Relaxed structures: amorphous Ge63Zr30Bi7 oxide

A learned potential made each cell by melting and quenching, and DFT then relaxed it at 0 K.

A cell of the glass, with its volume free (Bi2Ge21O65Zr10), relaxed in r2SCAN+rVV10:
98
Lattice="11.1147 0 0 0 11.1147 0 0 0 11.1147" pbc="T T T"
O 4.764 7.908 0.06
O 8.82 1.637 0.264
O 9.829 5.409 0.302
O 9.35 9.349 0.448
Ge 6.095 10.881 0.476
Zr 10.157 3.363 0.579
O 0.996 3.847 0.791
Zr 5.359 4.1 1.015
Zr 9.606 7.193 0.973
O 7.429 7.632 1.238
O 4.638 10.766 1.379
O 3.385 4.616 1.522
Zr 9.577 11.04 1.551
O 7.347 10.811 1.795
O 10.768 1.604 1.872
O 5.395 2.447 2.147
O 0.05 7.389 2.193
O 0.182 10.232 2.243
O 5.903 5.56 2.251
O 9.551 3.802 2.404
O 2.381 1.337 2.65
Zr 4.311 1.021 2.811
O 8.585 6.387 2.928
Ge 6.833 6.853 2.865
Bi 1.842 5.012 3.056
Ge 0.535 8.798 3.119
Ge 0.801 1.755 3.225
O 6.223 8.457 3.418
Ge 7.134 10.065 3.518
O 8.943 10.244 3.513
Ge 8.934 4.753 3.64
O 2.221 8.75 3.629
O 0.807 3.365 3.878
O 5.835 0.033 4.046
O 7.502 3.844 4.128
O 3.453 4.188 4.146
O 0.357 0.764 4.64
O 10.763 8.535 4.653
O 6.634 6.327 4.801
O 4.072 1.469 4.978
O 9.745 5.231 5.076
O 1.463 6.501 5.129
Ge 2.542 7.902 5.145
O 4.166 7.345 5.21
O 7.55 9.352 5.267
Ge 9.346 9.372 5.345
Ge 6.662 4.662 5.393
Ge 3.638 3.17 5.499
Zr 5.86 8.164 5.804
Ge 5.367 0.506 5.907
O 5.278 3.765 5.986
Ge 10.527 1.1 6.08
O 6.854 1.497 6.073
O 9.541 2.514 6.091
Zr 10.845 6.396 6.229
O 5.113 9.936 6.295
O 9.695 10.714 6.379
O 9.364 7.922 6.513
O 2.296 9.029 6.487
O 2.775 3.078 6.963
O 7.378 4.347 7.05
O 0.064 4.653 7.266
O 6.812 7.245 7.363
Ge 6.329 2.5 7.469
O 4.902 1.302 7.577
O 0.21 1.364 7.657
Zr 9.439 3.738 7.666
O 0.933 7.056 7.836
O 9.316 6.003 8.122
Ge 8.427 7.544 8.092
Ge 1.845 8.51 8.097
O 4.44 6.551 8.368
O 0.557 9.685 8.518
O 7.79 2.258 8.577
O 5.374 3.547 8.592
Zr 3.43 2.448 8.797
Zr 6.047 5.497 8.79
O 8.86 9.091 8.819
Ge 0.756 0.329 8.948
O 2.368 0.781 9.298
O 1.97 3.791 9.387
Bi 0.335 5.518 9.415
O 2.896 8.45 9.446
O 10.008 3.466 9.579
O 7.373 6.96 9.764
Ge 10.214 9.32 9.926
Ge 3.784 6.957 10.018
Ge 7.518 2.228 10.346
O 10.704 11.063 10.262
O 10.767 7.699 10.357
O 5.065 5.504 10.515
O 6.643 9.678 10.452
O 6.125 1.189 10.577
O 2.403 6.012 10.612
O 3.912 3.022 10.786
O 7.096 3.827 10.901
Ge 6.481 8.001 10.903
Ge 2.553 4.191 11.078

A cell of the glass, with its volume free (Bi2Ge21O65Zr10), relaxed in r2SCAN+rVV10:
98
Lattice="11.1418 0 0 0 11.1418 0 0 0 11.1418" pbc="T T T"
O 0.231 9.077 0.045
Zr 6.152 1.591 0.228
Ge 1.46 3.965 0.343
Ge 4.982 7.475 0.33
O 3.179 4.308 0.635
Ge 7.112 9.811 0.594
O 5.427 9.134 0.75
O 1.337 2.322 0.877
O 6.96 3.315 0.913
O 3.321 7.328 0.865
O 2.686 10.444 0.897
Ge 10.128 5.924 0.987
O 6.073 6.374 1.045
O 8.58 5.088 1.087
O 0.543 5.175 1.276
Ge 1.168 9.737 1.359
O 4.422 1.79 1.542
O 6.181 0.054 1.629
O 8.39 9.809 1.799
Ge 3.774 3.343 1.994
O 9.889 7.243 2.066
Zr 4.242 10.714 2.128
O 0.104 10.773 2.314
Zr 6.793 5.058 2.399
O 10.337 2.712 2.546
O 1.285 8.355 2.469
Ge 2.922 7.688 2.565
Zr 0.821 1.578 2.701
O 5.048 4.148 2.87
Zr 9.564 8.94 3.011
O 3.948 8.987 3.109
O 2.399 3.417 3.186
O 2.918 0.613 3.386
O 3.054 6.221 3.47
O 7.998 4.037 3.555
Ge 9.244 2.882 3.885
O 8.566 1.285 4.145
Ge 2.113 4.921 4.17
O 6.372 6.091 4.199
O 8.055 8.255 4.27
O 0.446 5.218 4.367
O 0.52 1.74 4.642
O 5.963 2.186 4.945
O 9.879 9.811 4.892
Ge 3.021 0.312 5.122
O 7.049 10.611 5.325
Ge 7.315 1.197 5.365
Ge 7.504 6.686 5.409
O 1.758 10.313 5.418
O 9.654 3.367 5.517
Bi 5.256 4.188 5.454
O 9.186 6.314 5.544
O 4.568 10.746 5.523
O 2.855 4.775 5.757
Ge 8.23 9.397 5.777
O 2.781 1.816 6.023
Zr 10.516 5.031 6.063
Ge 1.011 2.024 6.3
O 0.451 8.017 6.397
Zr 0.104 10.089 6.405
O 7.01 5.139 6.577
O 7.342 8.001 6.65
O 0.822 3.635 6.937
O 7.892 1.706 7.042
O 0.212 0.817 7.234
Ge 4.87 10.338 7.222
O 4.186 8.721 7.336
O 9.048 10.116 7.256
O 5.503 3.012 7.555
O 4.235 5.731 7.708
Zr 2.354 4.824 7.825
Zr 7.473 3.649 7.913
O 0.295 5.858 7.938
O 3.827 0.369 8.031
O 9.461 4.383 7.98
O 6.411 10.515 7.987
Ge 0.677 7.684 8.075
Ge 4.274 2.029 8.399
Ge 4.038 7.334 8.352
O 2.944 3.115 8.496
O 0.956 9.549 8.463
Zr 8.083 0.297 8.626
O 2.285 7.051 8.703
O 10.175 8.141 8.884
Bi 8.085 7.191 9.153
Ge 10.558 4.745 9.334
O 7.416 4.899 9.625
O 7.655 2.343 9.665
O 5.142 7.44 9.711
Ge 10.772 9.67 9.665
O 9.771 11.039 9.702
O 1.138 4.419 9.785
O 4.835 1.861 10.022
O 10.025 6.183 10.334
O 9.922 3.543 10.535
O 7.174 11.115 10.515
O 7.848 8.516 10.693
Ge 8.192 3.837 10.852

A cell of the glass, with its volume free (Bi2Ge21O65Zr10), relaxed in r2SCAN+rVV10:
98
Lattice="10.9219 0 0 0 10.9219 0 0 0 10.9219" pbc="T T T"
O 6.341 0.852 0.052
Ge 0.707 6.323 0.219
Zr 0.673 9.837 0.239
O 4.821 6.219 0.296
O 2.661 8.654 0.388
O 1.38 3.098 0.463
O 7.808 6.535 0.516
O 4.68 9.845 0.452
O 2.473 0.415 0.715
Ge 2.795 2.126 0.932
O 10.43 5.237 0.901
Ge 8.481 8.388 0.916
Ge 3.549 7.191 0.968
O 9.447 9.937 1.058
O 10.498 1.296 1.333
O 2.135 6.191 1.304
Ge 6.158 10.539 1.337
O 6.872 8.857 1.63
O 8.466 4.004 1.828
Zr 10.431 3.27 1.891
Ge 8.807 5.784 2.005
O 9.403 7.478 2.119
Zr 3.24 9.96 2.2
Ge 9.291 0.388 2.252
O 1.198 9.649 2.28
O 7.517 0.395 2.387
O 3.505 2.766 2.415
O 4.236 7.998 2.364
O 5.028 0.101 2.646
O 7.317 5.951 3.114
O 1.008 3.539 3.294
O 2.09 0.795 3.395
O 9.309 2.173 3.425
O 9.857 5.089 3.476
Zr 5.984 7.469 3.492
Ge 2.346 2.475 3.761
O 6.535 2.688 3.846
O 9.955 10.712 3.778
Zr 7.945 4.002 4.125
Bi 0.848 5.92 4.131
O 4.726 6.152 4.166
O 3.119 9.506 4.224
Zr 6.269 0.818 4.282
Zr 1.017 10.267 4.389
O 0.533 8.276 4.517
O 6.254 9.463 4.521
O 8.639 8.448 4.946
Ge 9.506 1.275 5.016
O 7.935 0.61 5.443
O 2.407 2.54 5.489
O 4.727 0.645 5.559
O 4.57 3.981 5.617
O 6.398 7.207 5.574
O 0.146 0.825 5.707
O 9.313 3.059 5.7
O 7.054 4.775 5.68
Ge 5.463 5.538 5.71
Ge 10.157 8.169 5.71
Ge 3.74 10.171 5.756
O 10.427 6.41 5.897
Ge 7.167 8.748 5.859
O 1.72 5.164 6.047
Ge 3.02 3.967 6.344
O 2.105 10.422 6.354
O 4.497 8.894 6.665
O 10.488 9.292 6.978
O 4.481 6.08 7.135
Ge 9.557 3.119 7.446
O 2.001 7.442 7.54
Ge 3.75 7.586 7.593
O 7.582 8.965 7.555
Zr 0.529 6.123 7.709
Zr 0.64 0.003 7.785
O 9.654 1.387 7.781
O 0.081 4.003 7.965
O 3.083 3.875 8.075
O 8.269 4.025 8.214
O 9.66 6.889 8.377
O 1.402 1.65 8.577
O 6.237 2.192 8.729
Ge 8.159 7.69 8.692
O 4.384 0.05 8.924
O 6.753 6.638 8.912
O 4.175 8.093 9.226
Bi 8.476 0.314 9.304
Zr 1.658 3.378 9.291
O 1.898 9.944 9.346
Ge 7.453 3.229 9.547
O 1.236 5.568 9.641
O 10.467 10.621 9.601
Ge 5.098 1.377 9.784
Ge 3.6 9.646 9.869
O 8.229 8.767 10.093
O 8.688 2.245 10.302
O 3.845 2.484 10.449
O 6.46 4.256 10.526
Ge 6.398 5.987 10.498
O 0.091 7.918 10.856

A cell of the glass, with its volume free (Bi4Ge21O68Zr10), relaxed in r2SCAN+rVV10:
103
Lattice="11.4375 0 0 0 11.4375 0 0 0 11.4375" pbc="T T T"
O 0.997 5.747 0.016
O 4.645 8.299 0.128
Ge 10.541 1.758 0.17
O 0.111 0.257 0.302
O 7.128 9.306 0.296
O 5.683 1.036 0.625
Zr 1.726 3.78 0.696
O 6.476 4.994 0.822
Bi 9.116 9.973 0.751
Ge 0.19 7.013 0.904
Bi 6.074 7.703 1.511
O 1.39 8.002 1.714
O 9.965 1.558 1.831
O 10.658 5.994 1.916
O 3.246 3.804 1.983
Ge 6.699 1.087 2.056
O 9.039 8.37 2.222
O 7.497 2.613 2.336
Ge 6.999 4.294 2.331
O 7.754 11.105 2.252
O 0.585 3.363 2.37
O 10.526 10.367 2.641
O 3.944 6.694 2.809
O 7.966 5.687 2.896
O 5.484 9.278 2.863
Ge 10.921 0.65 3.012
Ge 2.331 7.316 3.024
Ge 9.582 6.097 3.273
O 1.173 0.755 3.358
O 1.625 5.715 3.409
O 5.819 0.533 3.533
O 5.76 4.397 3.531
Zr 3.87 4.71 3.571
Ge 0.489 4.359 3.741
Ge 9.735 9.116 3.715
Ge 6.569 10.302 3.719
Bi 3.187 0.194 3.78
O 10.22 4.658 4.11
O 2.102 8.535 4.261
O 10.116 7.405 4.359
O 8.143 9.632 4.41
O 10.016 1.016 4.502
O 3.721 2.11 4.664
O 10.627 9.692 5.196
O 0.985 3.877 5.351
O 3.405 5.072 5.501
O 6.1 9.945 5.494
O 7.776 4.05 5.772
O 3.012 10.841 5.798
Ge 10.135 11.288 5.831
Ge 2.122 8.245 5.999
O 1.202 6.67 6.202
Bi 9.703 3.546 6.297
Ge 4.175 1.942 6.362
Ge 1.95 4.975 6.438
O 3.852 8.202 6.416
Ge 7.722 9.642 6.369
O 8.584 11.174 6.615
O 10.001 5.613 6.702
Zr 10.523 7.418 6.664
O 8.755 8.254 6.694
O 11.305 0.435 6.939
O 5.173 0.633 6.932
O 5.933 6.207 6.98
O 1.021 9.171 6.96
O 4.855 3.352 7.102
O 2.625 1.751 7.236
Zr 6.581 4.299 7.342
Zr 4.832 10.182 7.291
Zr 1.702 11.243 7.38
Ge 4.512 6.941 7.575
O 6.734 9.57 7.858
O 1.382 4.264 7.959
O 3.111 6.002 7.97
O 8.452 3.14 8.134
O 3.114 10.225 8.43
O 11.082 6.987 8.754
O 4.848 8.164 8.804
Zr 2.643 2.604 9.193
O 1.46 0.814 9.285
O 6.494 4.557 9.3
Zr 1.56 5.934 9.411
O 7.005 1.179 9.451
O 8.758 8.623 9.546
O 4.328 1.755 9.604
Ge 8.263 2.372 9.701
Zr 6.721 8.678 9.837
O 5.295 10.504 9.83
Ge 9.777 7.278 9.934
O 2.157 7.71 9.898
Ge 5.566 0.751 10.307
O 9.461 1.219 10.344
O 2.612 4.334 10.254
Zr 3.472 9.121 10.271
O 9.147 5.742 10.424
O 6.794 6.86 10.542
Ge 7.414 5.135 10.683
Ge 1.674 0.422 11.018
O 8.166 3.47 11.045
O 0.016 3.119 11.121
O 10.675 8.051 11.313
O 2.408 1.979 11.378
O 2.652 10.535 11.436

A cell of the glass, with its volume free (Bi2Ge21O65Zr10), relaxed in r2SCAN+rVV10:
98
Lattice="11.161 0 0 0 11.161 0 0 0 11.161" pbc="T T T"
O 1.564 9.736 0.011
O 9.604 0.927 0.443
O 6.399 5.007 0.359
O 5.991 10.445 0.359
Ge 2.989 8.81 0.468
Zr 10.573 10.248 0.54
Zr 7.585 0.452 0.627
O 2.292 7.133 0.569
Ge 10.494 6.511 0.743
O 0.112 2.834 0.795
O 8.973 5.693 1.015
O 6.457 7.677 1.076
O 8.614 9.876 1.191
O 4.943 2.782 1.286
O 10.529 8.177 1.272
Ge 3.231 2.47 1.396
O 0.473 5.587 1.718
Ge 5.964 6.103 1.656
O 2.429 3.876 2.05
O 3.536 9.269 2.027
O 7.188 1.59 2.183
O 4.334 6.046 2.186
O 2.832 1.082 2.344
Zr 0.381 3.615 2.53
Zr 2.39 6.067 2.556
O 10.638 10.527 2.596
Ge 8.724 5.449 2.778
Zr 9.299 8.733 3.032
O 9.519 3.924 3.145
O 6.994 5.701 3.064
Zr 3.53 10.651 3.449
O 9.559 6.776 3.484
O 5.461 11.009 3.581
Ge 6.352 1.338 3.678
O 11.107 1.991 3.751
O 2.079 7.579 3.757
O 7.553 8.644 3.797
Ge 0.078 0.251 3.968
O 1.317 4.886 4.006
O 5.063 2.404 4.269
O 1.513 10.561 4.365
O 7.687 1.565 4.777
O 10.366 8.951 4.841
Zr 9.285 2.652 4.973
O 5.06 6.438 5.177
Zr 6.812 7.445 5.244
O 10.074 0.328 5.334
O 3.53 9.771 5.29
Zr 1.602 8.501 5.443
O 8.436 4.426 5.462
Ge 1.098 5.173 5.736
O 2.906 1.641 5.801
Ge 4.631 2.095 5.955
O 0.606 6.803 6.026
O 0.172 3.732 6.177
Ge 10.044 9.949 6.244
O 6.205 8.912 6.257
O 2.753 5.001 6.351
Ge 3.911 6.315 6.477
O 5.21 3.574 6.681
O 8.002 6.771 6.735
O 3.071 7.822 6.726
O 5.386 0.753 6.794
O 9.172 2.379 6.947
Ge 8.485 5.148 7.07
O 0.398 9.616 7.076
Bi 4.578 9.845 7.133
O 8.676 9.825 7.31
Ge 2.084 1.459 7.359
O 0.361 1.516 7.498
Ge 10.6 3.138 7.85
O 9.912 4.829 8.018
O 4.851 6.057 7.97
Ge 5.498 4.462 8.146
O 2.485 11.07 8.137
O 2.91 2.79 8.162
O 7.267 4.374 8.231
Bi 7.571 1.858 8.423
Zr 1.054 9.962 9.031
O 1.81 8.078 9.133
Ge 8.487 9.591 9.065
O 9.507 2.433 9.316
O 0.543 3.283 9.429
O 7.93 0.004 9.59
Ge 2.302 3.477 9.638
O 4.92 3.658 9.606
O 7.177 8.529 9.605
O 2.571 5.212 9.747
O 10.124 9.386 9.731
Ge 1.63 6.646 10.083
O 0.375 0.434 10.18
O 11.077 6.345 10.267
O 4.321 8.573 10.479
Ge 10.693 1.97 10.551
O 7.043 2.241 10.636
O 2.721 2.331 10.878
Ge 6.03 8.81 10.973
Ge 5.85 3.419 11.101

A cell of the glass, with its volume free (Bi2Ge21O65Zr10), relaxed in r2SCAN+rVV10:
98
Lattice="11.1155 0 0 0 11.1155 0 0 0 11.1155" pbc="T T T"
Ge 1.282 1.139 0.433
O 7.014 1.396 0.355
Ge 0.5 5.441 0.446
O 1.353 3.957 0.486
O 2.821 8.41 0.541
Zr 3.365 3.816 0.596
O 6.374 6.285 0.577
O 9.941 5.274 1.066
O 0.016 8.723 1.29
O 1.363 6.305 1.74
Ge 1.558 8.029 1.739
O 4.223 5.471 1.76
O 4.363 2.478 1.873
O 8.206 8.553 1.875
O 6.34 10.57 1.87
O 1.475 1.414 2.123
O 4.848 8.038 2.063
Zr 6.172 1.544 2.208
O 3.565 10.823 2.214
Ge 9.823 8.537 2.424
Ge 9.933 5.311 2.8
Ge 5.033 6.453 2.955
Ge 3.836 9.322 2.986
O 7.541 2.443 3.202
O 2.283 8.51 3.253
Zr 6.89 9.183 3.346
Zr 3.048 1.409 3.378
O 10.992 4.027 3.371
O 10.143 6.999 3.361
O 9.947 9.947 3.523
O 6.646 6.853 3.555
O 8.539 4.9 3.773
O 5.098 1.245 4.059
O 2.574 3.303 4.067
O 5.035 9.346 4.245
O 4.078 6.366 4.439
Ge 1.163 4.102 4.585
O 7.341 10.786 4.574
Bi 8.619 2.916 4.885
O 1.303 5.84 4.893
O 2.649 0.316 5.019
O 8.291 8.374 4.963
Zr 7.838 6.32 5.191
Ge 9.714 9.426 5.18
Ge 6.025 0.507 5.358
O 0.08 8.485 5.444
Ge 0.148 6.79 5.771
O 7.3 4.374 5.888
O 0.365 3.344 5.969
O 6.838 1.925 6.117
Ge 4.644 6.425 6.092
O 9.678 6.144 6.221
O 6.268 7.039 6.305
O 3.004 8.934 6.352
Ge 3.294 10.675 6.442
O 9.778 10.518 6.539
O 4.854 4.74 6.626
O 5.084 10.85 6.597
Ge 6.1 3.391 6.945
O 3.439 6.618 7.38
O 0.849 6.823 7.444
O 4.556 2.651 7.603
Ge 0.559 3.346 7.728
Ge 2.218 8.07 7.689
O 2.844 0.283 7.963
Ge 10.427 9.703 8.017
O 9.453 8.229 8.103
O 2.137 3.873 8.221
O 1 9.341 8.15
O 0.233 1.722 8.262
O 10.427 4.386 8.362
O 6.81 3.691 8.535
Zr 3.913 4.68 8.58
Zr 10.145 6.302 8.649
Bi 7.06 8.232 8.687
O 8.664 1.958 9.135
Zr 3.949 1.455 9.153
O 3.106 8.388 9.209
O 5.543 6.017 9.294
O 5.96 1.098 9.351
O 10.122 10.657 9.409
Ge 10.186 1.267 9.511
O 8.217 6.356 9.465
O 7.677 9.946 9.722
Ge 7.143 2.417 9.879
O 4.498 3.382 10.097
O 0.25 6.46 10.178
Ge 6.941 5.388 10.287
O 3.249 5.571 10.409
O 5.592 8.594 10.351
Ge 2.757 9.693 10.355
O 4.148 10.774 10.375
O 2.611 1.948 10.713
Zr 6.237 10.591 10.817
O 1.38 10.596 10.88
O 7.349 3.844 10.965
O 10.781 1.661 11.105
Zr 4.575 6.998 11.071
